Relaxed structures: P21/m HfSe3(101) on Cmc21 Cs2Se3(010)

3 cells of HfSe3(101) on 2 of Cs2Se3(010), with [010] along [10-1]; the film is strained by +2.6% and −1.4% in the plane and +0.0% along its normal. The learned potential PET-MAD placed the film on the substrate, for up to three pairs of terminations. DFT then relaxed up to 6 Å on each side of the interface, with the rest of the substrate held and the rest of the film rigid, and the same atoms of each slab alone.

The interface (32 Cs, 30 Hf and 138 Se atoms), relaxed in r2SCAN+rVV10:
200
Lattice="7.9551 8.1684 0 -7.9551 8.1684 0 0 0 57.6" pbc="T T F"
Cs -0.004 8.022 6.567
Cs -3.983 10.664 6.648
Cs 3.972 10.664 6.648
Cs -0.004 16.19 6.567
Se -2.091 5.358 7.505
Se 2.09 5.371 7.498
Se -2.091 13.526 7.505
Se 2.09 13.539 7.498
Se -3.974 6.748 7.942
Se 3.981 6.748 7.942
Se -0.006 2.671 8.844
Se -0.006 10.84 8.844
Se -6.059 9.469 9.336
Se -1.907 9.47 9.332
Se 1.896 9.469 9.336
Se 6.048 9.47 9.332
Cs 0.003 6.379 10.248
Cs 0.003 14.548 10.248
Cs -3.98 4.153 10.452
Cs 3.975 4.153 10.452
Cs -3.978 8.195 12.173
Cs 3.978 8.195 12.173
Cs 0 2.303 12.418
Cs 0 10.471 12.418
Se -1.877 5.374 13.229
Se 1.877 5.374 13.229
Se -1.877 13.543 13.229
Se 1.877 13.543 13.229
Se 0 6.747 13.755
Se 0 14.915 13.755
Se -3.978 10.831 14.619
Se 3.978 10.831 14.619
Se -5.854 9.459 15.145
Se -2.101 9.459 15.145
Se 2.101 9.459 15.145
Se 5.854 9.459 15.145
Cs -3.978 6.387 15.955
Cs 3.978 6.387 15.955
Cs 0 4.11 16.201
Cs 0 12.279 16.201
Cs 0 0.026 17.916
Cs 0 8.195 17.916
Cs -3.978 10.471 18.162
Cs 3.978 10.471 18.162
Se -2.101 5.374 18.972
Se 2.101 5.374 18.972
Se -2.101 13.543 18.972
Se 2.101 13.543 18.972
Se -3.978 6.747 19.498
Se 3.978 6.747 19.498
Se 0 2.663 20.362
Se 0 10.831 20.362
Se -6.078 9.459 20.888
Se -1.877 9.459 20.888
Se 1.877 9.459 20.888
Se 6.078 9.459 20.888
Cs 0 6.387 21.698
Cs 0 14.555 21.698
Cs -3.978 4.11 21.944
Cs 3.978 4.11 21.944
Cs -3.948 8.214 23.696
Cs 3.981 8.255 23.733
Cs -0.005 10.478 23.892
Cs 0.105 2.274 23.96
Se 1.808 13.597 24.605
Se -1.793 5.312 24.668
Se -1.98 13.631 24.764
Se 1.99 5.411 24.856
Se -0.058 14.974 25.194
Se 0.037 6.714 25.269
Se 4.093 10.818 26.232
Se -3.896 10.684 26.375
Se -2.015 9.285 26.595
Se 5.923 9.401 26.69
Se 2.134 9.606 26.753
Se -5.785 9.369 26.897
Cs -3.995 6.283 27.285
Cs -0.082 12.272 27.416
Cs 0.154 3.992 27.686
Cs 3.897 6.664 27.811
Se -2.526 4.262 30.047
Se 0.163 7.01 29.995
Se 2.877 9.615 29.974
Se -3.167 7.66 30.348
Se -0.528 10.384 30.341
Se 2.092 13.106 30.284
Se -5.594 9.989 30.985
Se -2.965 12.759 31.118
Se -0.328 15.497 31.152
Hf -5.535 7.3 31.542
Hf -2.878 10.018 31.54
Hf -0.228 12.738 31.593
Se -1.42 3.278 31.892
Hf -1.538 6.028 31.933
Se 1.23 6.002 31.866
Hf 1.138 8.751 31.911
Hf 3.752 11.45 31.924
Se 3.868 8.757 32.004
Se -3.974 5.742 33.123
Se -1.312 8.471 33.125
Se 1.333 11.19 33.135
Se -4.917 9.372 33.219
Se -2.23 12.041 33.289
Se 0.451 14.761 33.285
Se -0.272 2.065 34.484
Se 2.381 4.788 34.483
Se 5.042 7.504 34.471
Se -1.012 5.493 34.708
Se 1.634 8.214 34.711
Se 4.292 10.946 34.712
Hf -3.478 5.25 35.847
Se -3.547 8.031 35.804
Hf -0.827 7.973 35.847
Hf 1.825 10.695 35.847
Se -0.895 10.753 35.804
Se 1.757 13.476 35.804
Se 0.701 1.044 36.388
Hf 0.634 3.829 36.357
Se 3.353 3.767 36.388
Se 6.005 6.49 36.388
Hf 3.286 6.552 36.357
Hf 5.938 9.274 36.357
Se -1.835 3.58 37.479
Se 0.817 6.303 37.479
Se 3.468 9.026 37.479
Se -2.605 7.033 37.727
Se 0.047 9.756 37.727
Se 2.699 12.479 37.727
Se -6.071 8.026 38.878
Se -3.419 10.748 38.878
Se -0.768 13.471 38.878
Se 1.125 3.304 39.126
Se 3.777 6.027 39.126
Se 6.429 8.75 39.126
Hf -1.342 3.056 40.248
Se -1.411 5.837 40.205
Hf 1.31 5.779 40.248
Hf 3.961 8.502 40.248
Se 1.241 8.56 40.205
Se 3.893 11.283 40.205
Se -5.118 7.019 40.789
Se -2.466 9.742 40.789
Hf -5.185 9.804 40.757
Hf -2.533 12.527 40.757
Se 0.185 12.465 40.789
Hf 0.119 15.249 40.757
Se 0.301 1.387 41.88
Se 2.953 4.11 41.88
Se 5.604 6.832 41.88
Se -0.469 4.84 42.128
Se 2.183 7.563 42.128
Se 4.835 10.286 42.128
Se -3.935 5.832 43.279
Se -1.283 8.555 43.279
Se 1.369 11.278 43.279
Se -4.694 9.28 43.526
Se -2.042 12.002 43.526
Se 0.61 14.725 43.526
Hf 0.794 0.863 44.648
Se 0.726 3.644 44.605
Hf 3.446 3.586 44.648
Hf 6.097 6.309 44.648
Se 3.377 6.367 44.605
Se 6.029 9.09 44.605
Se -2.982 4.826 45.189
Se -0.33 7.549 45.189
Hf -3.049 7.611 45.158
Hf -0.397 10.333 45.158
Se 2.321 10.272 45.189
Hf 2.255 13.056 45.158
Se -5.517 7.367 46.293
Se -2.866 10.09 46.293
Se -0.214 12.813 46.293
Se 1.68 2.649 46.513
Se 4.331 5.372 46.513
Se 6.983 8.095 46.513
Se -1.665 3.542 47.738
Se 0.986 6.265 47.738
Se 3.638 8.988 47.738
Se -2.552 7.096 47.883
Se 0.1 9.819 47.883
Se 2.751 12.542 47.883
Hf -4.981 6.811 49.111
Hf -2.33 9.534 49.111
Se -5.071 9.569 49.104
Se -2.42 12.292 49.104
Hf 0.322 12.256 49.111
Se 0.232 15.015 49.104
Hf -1.003 5.554 49.477
Hf 1.649 8.276 49.477
Hf 4.3 10.999 49.477
Se -0.898 2.783 49.835
Se 1.754 5.506 49.835
Se 4.406 8.229 49.835
Se -3.313 5.166 50.737
Se -0.661 7.889 50.737
Se 1.99 10.612 50.737
Se -4.076 8.572 50.992
Se -1.425 11.295 50.992
Se 1.227 14.018 50.992

The strained slab of P21/m HfSe3(101) alone (30 Hf and 90 Se atoms), relaxed in r2SCAN+rVV10:
120
Lattice="7.9551 8.1684 0 -7.9551 8.1684 0 0 0 34.56" pbc="T T F"
Se -2.483 4.322 6.805
Se 0.169 7.045 6.805
Se 2.821 9.768 6.805
Se -3.205 7.695 7.056
Se -0.553 10.418 7.056
Se 2.099 13.141 7.056
Se -5.624 10.069 7.929
Se -2.973 12.792 7.929
Se -0.321 15.514 7.929
Hf -5.522 7.308 8.314
Hf -2.871 10.03 8.314
Hf -0.219 12.753 8.314
Se -1.457 3.31 8.672
Se 1.194 6.033 8.672
Hf -1.552 6.062 8.688
Hf 1.1 8.785 8.688
Se 3.846 8.756 8.672
Hf 3.752 11.508 8.688
Se -3.975 5.773 9.911
Se -1.324 8.496 9.911
Se 1.328 11.219 9.911
Se -4.869 9.335 10.046
Se -2.217 12.057 10.046
Se 0.434 14.78 10.046
Se -0.26 2.067 11.265
Se 2.392 4.789 11.265
Se 5.043 7.512 11.265
Se -1.014 5.507 11.493
Se 1.638 8.23 11.493
Se 4.29 10.953 11.493
Hf -3.478 5.261 12.627
Se -3.546 8.041 12.584
Hf -0.826 7.983 12.627
Hf 1.826 10.706 12.627
Se -0.894 10.764 12.584
Se 1.757 13.487 12.584
Hf 0.635 3.84 13.136
Hf 3.287 6.562 13.136
Hf 5.938 9.285 13.136
Se 0.702 1.055 13.168
Se 3.353 3.778 13.168
Se 6.005 6.501 13.168
Se -1.834 3.591 14.259
Se 0.817 6.314 14.259
Se 3.469 9.037 14.259
Se -2.604 7.044 14.507
Se 0.048 9.767 14.507
Se 2.699 12.49 14.507
Se -6.07 8.037 15.658
Se -3.419 10.759 15.658
Se -0.767 13.482 15.658
Se 1.126 3.315 15.905
Se 3.778 6.038 15.905
Se 6.429 8.761 15.905
Hf -1.342 3.067 17.028
Se -1.41 5.848 16.985
Hf 1.31 5.79 17.028
Hf 3.962 8.513 17.028
Se 1.242 8.571 16.985
Se 3.893 11.294 16.985
Hf -5.184 9.815 17.537
Hf -2.532 12.538 17.537
Hf 0.119 15.26 17.537
Se -5.117 7.03 17.569
Se -2.466 9.753 17.569
Se 0.186 12.476 17.569
Se 0.302 1.398 18.66
Se 2.953 4.121 18.66
Se 5.605 6.843 18.66
Se -0.468 4.851 18.908
Se 2.184 7.574 18.908
Se 4.835 10.297 18.908
Se -3.934 5.843 20.059
Se -1.283 8.566 20.059
Se 1.369 11.289 20.059
Se -4.693 9.29 20.306
Se -2.041 12.013 20.306
Se 0.61 14.736 20.306
Hf 0.794 0.874 21.428
Hf 3.446 3.597 21.428
Se 0.726 3.655 21.385
Hf 6.098 6.32 21.428
Se 3.378 6.378 21.385
Se 6.029 9.101 21.385
Hf -3.048 7.622 21.937
Hf -0.396 10.344 21.937
Hf 2.255 13.067 21.937
Se -2.981 4.837 21.969
Se -0.33 7.56 21.969
Se 2.322 10.283 21.969
Se -5.517 7.378 23.073
Se -2.865 10.101 23.073
Se -0.213 12.824 23.073
Se 1.68 2.66 23.292
Se 4.332 5.383 23.292
Se 6.984 8.106 23.292
Se -1.665 3.553 24.517
Se 0.987 6.276 24.517
Se 3.639 8.999 24.517
Se -2.551 7.107 24.663
Se 0.1 9.83 24.663
Se 2.752 12.553 24.663
Hf -4.981 6.822 25.89
Hf -2.329 9.544 25.89
Se -5.071 9.58 25.884
Se -2.419 12.303 25.884
Hf 0.323 12.267 25.89
Se 0.233 15.026 25.884
Hf -1.003 5.564 26.257
Hf 1.649 8.287 26.257
Hf 4.301 11.01 26.257
Se -0.897 2.794 26.614
Se 1.754 5.517 26.614
Se 4.406 8.239 26.614
Se -3.312 5.177 27.517
Se -0.661 7.9 27.517
Se 1.991 10.623 27.517
Se -4.076 8.583 27.772
Se -1.424 11.306 27.772
Se 1.228 14.028 27.772

The interface (32 Cs, 30 Hf and 138 Se atoms), relaxed in r2SCAN+rVV10:
200
Lattice="7.9551 8.1684 0 -7.9551 8.1684 0 0 0 61.44" pbc="T T F"
Cs -0.004 8.022 6.79
Cs -0.004 16.19 6.79
Cs -3.983 10.664 6.87
Cs 3.972 10.664 6.87
Se -2.091 5.358 7.728
Se 2.09 5.371 7.72
Se -2.091 13.526 7.728
Se 2.09 13.539 7.72
Se -3.974 6.748 8.164
Se 3.981 6.748 8.164
Se -0.006 2.671 9.066
Se -0.006 10.84 9.066
Se -6.059 9.469 9.559
Se -1.907 9.47 9.555
Se 1.896 9.469 9.559
Se 6.048 9.47 9.555
Cs 0.003 6.379 10.471
Cs 0.003 14.548 10.471
Cs -3.98 4.153 10.675
Cs 3.975 4.153 10.675
Cs -3.978 8.195 12.396
Cs 3.978 8.195 12.396
Cs 0 2.303 12.641
Cs 0 10.471 12.641
Se -1.877 5.374 13.452
Se 1.877 5.374 13.452
Se -1.877 13.543 13.452
Se 1.877 13.543 13.452
Se 0 6.747 13.977
Se 0 14.915 13.977
Se -3.978 10.831 14.842
Se 3.978 10.831 14.842
Se -5.854 9.459 15.367
Se -2.101 9.459 15.367
Se 2.101 9.459 15.367
Se 5.854 9.459 15.367
Cs -3.978 6.387 16.178
Cs 3.978 6.387 16.178
Cs 0 4.11 16.423
Cs 0 12.279 16.423
Cs 0 0.026 18.139
Cs 0 8.195 18.139
Cs -3.978 10.471 18.384
Cs 3.978 10.471 18.384
Se -2.101 5.374 19.195
Se 2.101 5.374 19.195
Se -2.101 13.543 19.195
Se 2.101 13.543 19.195
Se -3.978 6.747 19.72
Se 3.978 6.747 19.72
Se 0 2.663 20.585
Se 0 10.831 20.585
Se -6.078 9.459 21.11
Se -1.877 9.459 21.11
Se 1.877 9.459 21.11
Se 6.078 9.459 21.11
Cs 0 6.387 21.921
Cs 0 14.555 21.921
Cs -3.978 4.11 22.166
Cs 3.978 4.11 22.166
Cs -3.981 8.233 23.869
Cs 4.07 8.18 23.867
Cs -0.073 2.379 24.127
Cs 0.008 10.482 24.099
Se 1.925 13.599 24.9
Se 1.864 5.41 25.035
Se -1.884 13.525 24.989
Se -1.918 5.433 25.054
Se -0.013 6.809 25.469
Se -0.002 14.901 25.46
Se 4.241 10.761 26.411
Se -3.992 10.981 26.352
Se 2.294 9.424 26.653
Se -2.248 9.457 26.745
Se 6.1 9.372 26.97
Se -5.985 9.849 26.983
Cs 0.251 12.03 27.734
Cs -4.159 6.48 27.819
Cs 4.007 6.662 27.76
Cs -0.182 4.25 28.048
Se -5.215 9.356 29.473
Se -2.7 12.192 29.611
Se -0.259 15.234 29.551
Se 1.137 13.884 30.988
Se -1.4 11.127 31.285
Se -4.063 8.329 31.601
Hf -6.786 8.407 31.566
Hf -4.17 10.98 31.602
Hf -1.593 13.854 31.645
Se 1.263 2.763 32.411
Se 3.894 5.418 32.48
Se 6.611 8.181 32.545
Se -2.831 7.137 33.829
Se 2.409 12.636 33.834
Se -0.22 9.895 33.859
Se -6.278 7.831 34.164
Se -3.595 10.575 34.188
Se -0.943 13.292 34.168
Se -0.864 2.214 35.177
Hf 1.857 2.178 35.223
Se 1.777 4.91 35.168
Hf 4.503 4.916 35.231
Se 4.419 7.649 35.181
Hf 7.15 7.642 35.241
Hf -4.584 6.2 35.738
Se 0.802 8.884 35.733
Se 3.45 11.611 35.692
Se -1.87 6.174 35.849
Hf -1.95 8.894 35.751
Hf 0.705 11.641 35.757
Se -4.428 8.686 36.857
Se -1.776 11.409 36.857
Se 0.875 14.132 36.857
Se 0.106 1.248 37.105
Se 2.758 3.971 37.105
Se 5.409 6.694 37.105
Se -0.709 4.963 38.256
Se 1.943 7.686 38.256
Se 4.595 10.409 38.256
Se -4.119 5.688 38.503
Se -1.468 8.41 38.503
Se 1.184 11.133 38.503
Se -6.655 8.22 39.583
Hf -3.935 8.162 39.626
Se -4.004 10.943 39.583
Hf -1.284 10.885 39.626
Hf 1.368 13.608 39.626
Se -1.352 13.666 39.583
Hf -2.474 4.019 40.135
Hf 0.177 6.741 40.135
Hf 2.829 9.464 40.135
Se 0.244 3.957 40.167
Se 2.896 6.68 40.167
Se 5.548 9.403 40.167
Se -2.292 6.493 41.258
Se 0.36 9.216 41.258
Se 3.012 11.938 41.258
Se -5.713 7.223 41.506
Se -3.061 9.946 41.506
Se -0.41 12.669 41.506
Se 1.427 2.77 42.657
Se 4.079 5.493 42.657
Se 6.731 8.215 42.657
Se -1.983 3.494 42.904
Se 0.669 6.217 42.904
Se 3.32 8.94 42.904
Se -4.519 6.027 43.983
Hf -1.799 5.969 44.026
Hf 0.853 8.692 44.026
Se -1.868 8.75 43.983
Hf 3.504 11.415 44.026
Se 0.784 11.473 43.983
Hf -0.338 1.825 44.536
Hf 2.313 4.548 44.536
Hf 4.965 7.271 44.536
Se -5.575 9.932 44.567
Se -2.923 12.655 44.567
Se -0.272 15.378 44.567
Se -0.156 4.3 45.658
Se 2.496 7.022 45.658
Se 5.147 9.745 45.658
Se -3.577 5.03 45.906
Se -0.925 7.753 45.906
Se 1.726 10.476 45.906
Se -4.392 8.745 47.057
Se -1.74 11.468 47.057
Se 0.912 14.191 47.057
Se 0.153 1.301 47.304
Se 2.805 4.024 47.304
Se 5.456 6.747 47.304
Se -2.409 3.821 48.445
Hf 0.331 3.779 48.426
Se 0.243 6.544 48.445
Hf 2.983 6.502 48.426
Hf 5.635 9.225 48.426
Se 2.895 9.267 48.445
Hf -6.114 7.784 48.932
Se -3.384 7.762 48.943
Hf -3.463 10.507 48.932
Se -0.732 10.484 48.943
Hf -0.811 13.229 48.932
Se 1.919 13.207 48.943
Se 1.992 2.128 50.011
Se 4.644 4.851 50.011
Se 7.295 7.574 50.011
Se -1.415 2.811 50.32
Se 1.237 5.534 50.32
Se 3.889 8.257 50.32
Se -5.514 7.209 51.641
Se -2.862 9.932 51.641
Se -0.21 12.654 51.641
Hf -5.354 9.699 52.576
Hf -2.702 12.422 52.576
Hf -0.051 15.145 52.576
Se -0.12 1.534 52.981
Se 2.532 4.257 52.981
Se 5.183 6.98 52.981
Se -6.832 8.493 54.587
Se -4.181 11.216 54.587
Se -1.529 13.939 54.587

The strained slab of P21/m HfSe3(101) alone (30 Hf and 90 Se atoms), relaxed in r2SCAN+rVV10:
120
Lattice="7.9551 8.1684 0 -7.9551 8.1684 0 0 0 38.4" pbc="T T F"
Se -5.414 9.688 6.698
Se -2.765 12.412 6.698
Se -0.113 15.135 6.698
Se -4.16 8.476 8.296
Se -1.509 11.2 8.294
Se 1.143 13.922 8.294
Hf -6.882 8.467 8.719
Hf -4.231 11.189 8.719
Hf -1.579 13.913 8.719
Se 1.235 2.798 9.65
Se 3.887 5.52 9.651
Se 6.539 8.243 9.651
Se -2.884 7.194 10.96
Se -0.233 9.918 10.959
Se 2.419 12.641 10.959
Se -6.264 7.866 11.273
Se -3.612 10.589 11.273
Se -0.96 13.311 11.273
Se -0.882 2.227 12.316
Hf 1.845 2.211 12.342
Se 1.77 4.949 12.316
Hf 4.496 4.934 12.342
Se 4.421 7.672 12.316
Hf 7.148 7.657 12.342
Se -1.86 6.18 12.824
Se 0.792 8.903 12.823
Se 3.443 11.626 12.823
Hf -4.606 6.212 12.862
Hf -1.955 8.935 12.862
Hf 0.697 11.658 12.862
Se -4.424 8.694 13.976
Se -1.773 11.417 13.976
Se 0.879 14.14 13.976
Se 0.11 1.256 14.223
Se 2.761 3.979 14.223
Se 5.413 6.702 14.223
Se -0.705 4.971 15.374
Se 1.947 7.694 15.374
Se 4.598 10.417 15.374
Se -4.116 5.696 15.622
Se -1.464 8.419 15.622
Se 1.188 11.141 15.622
Se -6.652 8.229 16.701
Hf -3.932 8.171 16.744
Hf -1.28 10.893 16.744
Se -4 10.951 16.701
Hf 1.372 13.616 16.744
Se -1.348 13.674 16.701
Hf -2.471 4.027 17.253
Se 0.248 3.965 17.285
Hf 0.181 6.75 17.253
Se 2.9 6.688 17.285
Se 5.551 9.411 17.285
Hf 2.833 9.472 17.253
Se -2.288 6.501 18.376
Se 0.363 9.224 18.376
Se 3.015 11.947 18.376
Se -5.71 7.231 18.624
Se -3.058 9.954 18.624
Se -0.406 12.677 18.624
Se 1.431 2.778 19.775
Se 4.083 5.501 19.775
Se 6.734 8.224 19.775
Se -1.98 3.502 20.022
Se 0.672 6.225 20.022
Se 3.324 8.948 20.022
Se -4.516 6.035 21.102
Hf -1.796 5.977 21.145
Hf 0.856 8.7 21.145
Se -1.864 8.758 21.102
Hf 3.508 11.423 21.145
Se 0.788 11.481 21.102
Hf -0.334 1.833 21.654
Hf 2.317 4.556 21.654
Hf 4.969 7.279 21.654
Se -5.571 9.94 21.686
Se -2.92 12.663 21.686
Se -0.268 15.386 21.686
Se -0.152 4.308 22.777
Se 2.5 7.031 22.777
Se 5.151 9.753 22.777
Se -3.574 5.038 23.025
Se -0.922 7.761 23.025
Se 1.73 10.484 23.025
Se -4.388 8.753 24.176
Se -1.736 11.476 24.176
Se 0.915 14.199 24.176
Se 0.157 1.309 24.423
Se 2.808 4.032 24.423
Se 5.46 6.755 24.423
Hf 0.335 3.787 25.545
Hf 2.987 6.51 25.545
Hf 5.638 9.233 25.545
Se -2.405 3.829 25.563
Se 0.247 6.552 25.563
Se 2.898 9.275 25.563
Hf -6.111 7.792 26.05
Hf -3.459 10.515 26.05
Hf -0.807 13.238 26.05
Se -3.38 7.77 26.061
Se -0.729 10.493 26.061
Se 1.923 13.215 26.061
Se 1.996 2.137 27.129
Se 4.647 4.859 27.129
Se 7.299 7.582 27.129
Se -1.411 2.819 27.438
Se 1.24 5.542 27.438
Se 3.892 8.265 27.438
Se -5.51 7.217 28.759
Se -2.858 9.94 28.759
Se -0.206 12.663 28.759
Hf -5.35 9.707 29.694
Hf -2.699 12.43 29.694
Hf -0.047 15.153 29.694
Se -0.116 1.543 30.099
Se 2.535 4.265 30.099
Se 5.187 6.988 30.099
Se -6.829 8.502 31.705
Se -4.177 11.224 31.705
Se -1.525 13.947 31.705
